Relaxed point defects in BiB3O6 (Pca21)

Each is one defect in a periodic cell, named by the atoms that it adds and removes. Nearby atoms may have rearranged, and its site needn't be the most stable one. Unless it was free, the lattice is the bulk crystal's, which may come from another functional.

F in place of one O atom (B48Bi16FO95, atomic moments summing to 0.8 μB), relaxed in HSE06:
160
Lattice="0 -8.9223 0 0 -4.4612 8.5757 -18.4636 0 0" pbc="T T T"
B -7.886 -7.454 0.005
B -17.151 -5.956 0.003
B -7.887 -2.985 0.009
O -14.533 -7.542 0.132
B -5.295 -7.289 0.108
B -14.509 -6.088 0.15
O -5.31 -5.84 0.084
O -14.56 -3.097 0.096
B -5.299 -2.829 0.109
B -14.534 -1.638 0.116
O -5.315 -1.38 0.083
Bi -3.009 -5.157 0.246
Bi -12.218 -8.21 0.345
Bi -12.246 -3.754 0.276
Bi -2.999 -0.689 0.256
O -9.573 -9.471 1.404
O -0.357 -8.412 1.377
O -7.955 -7.763 1.414
O -17.218 -5.658 1.408
O -9.55 -5.001 1.407
O -0.351 -3.916 1.384
O -7.969 -3.273 1.419
O -17.316 -1.366 1.396
O -5.081 -7.8 1.468
O -14.279 -5.581 1.493
O -5.091 -3.336 1.47
O -14.332 -1.124 1.469
O -2.698 -7.847 1.682
O -11.894 -5.476 1.711
O -2.713 -3.404 1.686
O -11.927 -1.081 1.694
O -10.302 -7.271 1.808
O -1.102 -6.109 1.817
O -10.332 -2.825 1.85
O -1.182 -1.636 1.865
B -0.007 -9.766 2.02
B -9.184 -8.126 2.025
B -18.435 -5.265 2.024
B -9.189 -3.662 2.037
B -1.331 -7.488 2.138
B -1.359 -3.029 2.148
Bi -15.683 -8.257 2.159
B -10.542 -5.892 2.152
O -3.911 -5.85 2.226
O -13.155 -3.058 2.239
B -10.564 -1.445 2.151
O -3.919 -1.391 2.224
O -12.954 -7.493 2.298
B -3.93 -7.295 2.253
B -13.116 -6.082 2.283
B -3.94 -2.839 2.253
B -13.183 -1.605 2.271
Bi -6.211 -9.606 2.393
Bi -6.22 -5.141 2.411
Bi -15.456 -3.739 2.419
O -18.123 -9.515 3.531
O -8.883 -8.339 3.548
O -1.246 -7.784 3.545
O -18.122 -5.05 3.537
O -8.881 -3.886 3.55
O -13.367 -10.037 3.633
O -10.486 -10.049 3.568
O -4.148 -7.803 3.614
O -13.38 -5.561 3.644
O -10.46 -5.631 3.567
O -4.156 -3.343 3.615
O -1.26 -3.339 3.552
O -15.78 -10.017 3.82
O -6.532 -7.829 3.826
O -15.769 -5.525 3.847
O -6.537 -3.365 3.829
O -8.126 -10.531 3.973
O -17.349 -7.32 3.98
O -8.103 -6.065 3.987
O -17.358 -2.869 3.976
B -9.245 -9.685 4.179
B -0.021 -8.168 4.16
B -9.248 -5.232 4.182
B -0.031 -3.709 4.167
B -17.117 -10.401 4.285
B -7.884 -7.449 4.297
B -17.132 -5.939 4.296
B -7.895 -2.992 4.297
B -14.541 -10.52 4.397
O -5.314 -10.301 4.371
B -5.297 -7.29 4.397
B -14.532 -5.96 4.425
O -5.31 -5.842 4.37
O -14.55 -3.064 4.384
B -5.301 -2.826 4.4
Bi -3.001 -9.613 4.534
Bi -12.088 -8.273 4.547
F -14.564 -7.417 4.488
Bi -3.001 -5.149 4.54
Bi -12.247 -3.743 4.579
O -17.213 -10.109 5.701
O -9.568 -9.476 5.693
O -0.352 -8.389 5.676
O -7.966 -7.753 5.706
O -17.211 -5.637 5.701
O -9.559 -5.018 5.696
O -0.354 -3.924 5.68
O -7.971 -3.284 5.706
O -14.315 -10.023 5.763
O -5.085 -7.794 5.759
O -14.301 -5.519 5.777
O -5.087 -3.332 5.761
O -11.914 -10.015 5.988
O -2.702 -7.844 5.961
O -11.913 -5.529 5.989
O -2.704 -3.384 5.963
O -10.328 -11.76 6.127
O -1.112 -10.569 6.107
O -10.329 -7.297 6.108
O -1.106 -6.107 6.104
B -18.441 -9.733 6.301
B -9.186 -8.135 6.325
B -18.437 -5.265 6.309
B -9.19 -3.676 6.324
B -1.34 -11.948 6.427
B -1.337 -7.486 6.423
B -10.558 -5.908 6.442
O -13.159 -11.984 6.53
B -3.932 -11.754 6.539
B -13.174 -10.539 6.55
B -10.556 -10.386 6.458
O -3.91 -10.306 6.512
O -13.138 -7.527 6.48
B -3.93 -7.293 6.539
O -3.909 -5.846 6.514
B -13.149 -6.088 6.553
Bi -6.21 -9.605 6.684
Bi -6.214 -5.142 6.687
Bi -15.451 -3.763 6.699
Bi -15.498 -8.273 6.779
O -8.88 -12.81 7.835
O -1.265 -12.255 7.835
O -18.137 -9.527 7.827
O -8.88 -8.343 7.834
O -1.264 -7.789 7.834
O -18.135 -5.064 7.824
O -4.146 -12.258 7.901
O -10.47 -10.076 7.858
O -13.383 -10.039 7.914
O -4.149 -7.801 7.902
O -13.382 -5.603 7.916
O -10.463 -5.635 7.851
O -6.529 -12.287 8.11
O -15.77 -10.039 8.135
O -6.534 -7.829 8.115
O -15.789 -5.571 8.131
O -17.378 -11.789 8.234
O -17.362 -7.361 8.179
O -8.113 -10.53 8.271
O -8.107 -6.064 8.269
B -0.045 -8.187 8.442
B -0.042 -12.644 8.451
B -9.248 -9.688 8.469
B -9.251 -5.233 8.461
B -17.16 -5.986 8.561
